Relaxed structures from a DFT study of a free-standing (-101) film of 8 cation layers cut from monoclinic (P21/c) ZrO2; bare

They can include metastable forms, forms that only their symmetry keeps from distorting, and reference structures, such as a clean host or a free molecule. Many lattices were held, and may come from another functional. Learned potentials proposed many of the starting structures, and made any amorphous part.

A film (32 O and 16 Zr atoms), relaxed in r2SCAN+rVV10:
48
Lattice="5.2336 0 0 0 6.7597 0 0 0 29.2" pbc="T T F"
O 2.685 4.585 7.01
O 1.334 0.92 7.66
O 3.819 1.23 7.939
Zr 2.436 2.819 7.958
Zr 2.637 6.244 8.11
O 0.537 3.089 8.687
Zr 0.098 1.043 9.414
O 1.185 5.835 9.539
O 3.106 3.633 9.583
O 3.936 6.162 9.769
Zr 5.024 4.287 10.128
O 1.961 1.257 10.513
O 4.693 2.224 10.956
Zr 2.394 6.089 11.447
O 1.328 4.141 11.571
Zr 2.828 2.595 11.827
O 3.863 4.595 11.912
O 0.725 6.348 12.59
O 3.32 0.614 12.681
Zr 0.195 4.334 13.417
O 1.284 2.383 13.463
O 3.97 2.824 13.768
Zr 5.035 0.902 13.87
O 1.883 4.6 14.561
O 4.501 5.67 14.637
Zr 2.419 2.607 15.327
O 1.354 0.685 15.428
O 3.901 1.126 15.734
Zr 2.812 5.934 15.781
O 0.705 2.895 16.516
O 3.345 3.921 16.605
O 1.249 5.675 17.286
Zr 0.214 0.915 17.37
O 3.946 6.129 17.627
Zr 5.013 4.181 17.751
O 2.077 1.286 18.244
O 4.58 2.254 18.684
Zr 2.409 5.983 19.071
O 1.323 4.107 19.428
O 0.491 6.636 19.616
O 3.805 4.435 19.659
Zr 2.719 2.467 19.784
O 3.158 0.422 20.512
Zr 0.024 4.028 21.088
Zr 5.056 0.692 21.243
O 1.205 2.281 21.258
O 3.954 2.591 21.538
O 0.073 5.686 22.19
